Relaxed structures from a DFT study of SiCl adsorbed on Co(0001)

They can include metastable forms and reference structures, such as a clean host or a free molecule. Learned potentials proposed many of the starting structures, and made any amorphous part.

A slab (ClCo64Si, net moment 102.6 μB), relaxed in rev-vdW-DF2 with the first 32 atoms held:
66
Lattice="9.913 0 0 -4.9565 8.5849 0 0 0 22.5" pbc="T T F"
Co 0 1.431 6
Co 2.478 1.431 6
Co 4.957 1.431 6
Co 7.435 1.431 6
Co -1.239 3.577 6
Co 1.239 3.577 6
Co 3.717 3.577 6
Co 6.196 3.577 6
Co -2.478 5.723 6
Co 0 5.723 6
Co 2.478 5.723 6
Co 4.957 5.723 6
Co -3.717 7.87 6
Co -1.239 7.87 6
Co 1.239 7.87 6
Co 3.717 7.87 6
Co 1.239 0.715 8.001
Co 3.717 0.715 8.001
Co 6.196 0.715 8.001
Co 8.674 0.715 8.001
Co 0 2.862 8.001
Co 2.478 2.862 8.001
Co 4.957 2.862 8.001
Co 7.435 2.862 8.001
Co -1.239 5.008 8.001
Co 1.239 5.008 8.001
Co 3.717 5.008 8.001
Co 6.196 5.008 8.001
Co -2.478 7.154 8.001
Co 0 7.154 8.001
Co 2.478 7.154 8.001
Co 4.957 7.154 8.001
Co 0.006 1.425 10.041
Co 2.484 1.428 10.038
Co 7.439 1.427 10.038
Co -1.235 3.575 10.04
Co 1.248 3.575 10.041
Co 3.729 3.568 10.028
Co 6.196 3.568 10.029
Co -2.47 5.728 10.028
Co 0.006 5.722 10.038
Co 2.481 5.73 10.028
Co -3.703 7.864 10.028
Co 3.714 7.864 10.029
Co 4.962 1.427 10.052
Co 4.962 5.721 10.053
Co -1.233 7.868 10.052
Co 1.244 7.867 10.053
Co 1.244 0.716 11.979
Co 3.717 0.716 11.987
Co 6.202 0.716 11.987
Co 8.676 0.715 11.979
Co 0.003 2.861 11.978
Co 2.481 2.858 11.979
Co 4.96 2.869 11.999
Co 7.439 2.859 11.979
Co -1.234 5.006 11.979
Co 1.241 5.007 11.979
Co 3.663 4.972 11.992
Co 6.255 4.974 11.993
Co -2.482 7.149 11.999
Co 0.003 7.149 11.987
Co 2.489 7.148 12
Co 4.961 7.22 11.992
Si 4.958 5.722 13.636
Cl 4.946 5.726 15.691

A slab (ClCo64Si, net moment 102.9 μB), relaxed in rev-vdW-DF2 with the first 32 atoms held:
66
Lattice="9.913 0 0 -4.9565 8.5849 0 0 0 22.5" pbc="T T F"
Co 0 1.431 6
Co 2.478 1.431 6
Co 4.957 1.431 6
Co 7.435 1.431 6
Co -1.239 3.577 6
Co 1.239 3.577 6
Co 3.717 3.577 6
Co 6.196 3.577 6
Co -2.478 5.723 6
Co 0 5.723 6
Co 2.478 5.723 6
Co 4.957 5.723 6
Co -3.717 7.87 6
Co -1.239 7.87 6
Co 1.239 7.87 6
Co 3.717 7.87 6
Co 1.239 0.715 8.001
Co 3.717 0.715 8.001
Co 6.196 0.715 8.001
Co 8.674 0.715 8.001
Co 0 2.862 8.001
Co 2.478 2.862 8.001
Co 4.957 2.862 8.001
Co 7.435 2.862 8.001
Co -1.239 5.008 8.001
Co 1.239 5.008 8.001
Co 3.717 5.008 8.001
Co 6.196 5.008 8.001
Co -2.478 7.154 8.001
Co 0 7.154 8.001
Co 2.478 7.154 8.001
Co 4.957 7.154 8.001
Co 0.005 1.426 10.042
Co 2.483 1.428 10.039
Co 4.962 1.427 10.039
Co 7.441 1.426 10.042
Co -1.234 3.574 10.042
Co 1.241 3.576 10.024
Co 3.722 3.574 10.039
Co 6.206 3.576 10.024
Co -2.474 5.721 10.041
Co 0.005 5.72 10.042
Co 2.485 5.721 10.042
Co 4.961 5.721 10.042
Co -3.714 7.867 10.042
Co -1.233 7.861 10.024
Co 1.246 7.866 10.042
Co 3.723 7.866 10.041
Co 1.25 0.718 12.001
Co 3.72 0.67 11.999
Co 6.19 0.718 11.999
Co 8.677 0.713 11.98
Co 0.003 2.859 11.98
Co 2.442 2.882 12
Co 4.997 2.882 11.999
Co 7.437 2.859 11.98
Co -1.236 5.006 11.984
Co 1.243 5.006 11.98
Co 3.72 4.997 12.001
Co 6.197 5.006 11.979
Co -2.476 7.154 11.979
Co 0.003 7.154 11.98
Co 2.482 7.153 11.98
Co 4.959 7.153 11.98
Si 3.717 2.147 13.672
Cl 3.73 2.138 15.726

A slab (ClCo64Si, net moment 103 μB), relaxed in rev-vdW-DF2 with the first 32 atoms held:
66
Lattice="9.913 0 0 -4.9565 8.5849 0 0 0 22.5" pbc="T T F"
Co 0 1.431 6
Co 2.478 1.431 6
Co 4.957 1.431 6
Co 7.435 1.431 6
Co -1.239 3.577 6
Co 1.239 3.577 6
Co 3.717 3.577 6
Co 6.196 3.577 6
Co -2.478 5.723 6
Co 0 5.723 6
Co 2.478 5.723 6
Co 4.957 5.723 6
Co -3.717 7.87 6
Co -1.239 7.87 6
Co 1.239 7.87 6
Co 3.717 7.87 6
Co 1.239 0.715 8.001
Co 3.717 0.715 8.001
Co 6.196 0.715 8.001
Co 8.674 0.715 8.001
Co 0 2.862 8.001
Co 2.478 2.862 8.001
Co 4.957 2.862 8.001
Co 7.435 2.862 8.001
Co -1.239 5.008 8.001
Co 1.239 5.008 8.001
Co 3.717 5.008 8.001
Co 6.196 5.008 8.001
Co -2.478 7.154 8.001
Co 0 7.154 8.001
Co 2.478 7.154 8.001
Co 4.957 7.154 8.001
Co 0.005 1.438 10.044
Co 2.489 1.431 10.016
Co 4.963 1.429 10.04
Co 7.438 1.43 10.019
Co 3.725 3.577 10.035
Co 6.201 3.577 10.037
Co -2.464 5.718 10.041
Co 2.475 5.716 10.038
Co 4.964 5.717 10.019
Co -3.716 7.863 10.034
Co -1.235 7.864 10.032
Co 1.245 7.865 10.031
Co 3.725 7.865 10.034
Co -1.228 3.579 10.059
Co 1.24 3.578 10.059
Co 0.006 5.714 10.059
Co 1.28 0.724 11.985
Co 3.721 0.715 11.973
Co 6.202 0.713 11.971
Co 8.645 0.719 11.992
Co 0.005 2.836 12.042
Co 2.508 2.841 11.961
Co 7.413 2.84 11.962
Co 4.961 2.859 11.979
Co -1.264 5.02 12.024
Co 1.269 5.019 12.027
Co 3.729 5.009 11.966
Co 6.19 5.009 11.968
Co 4.956 7.122 12.003
Co -2.485 7.164 11.981
Co 0.002 7.186 11.962
Co 2.487 7.162 11.978
Si 0.024 0.025 13.715
Cl -0.007 4.348 13.848
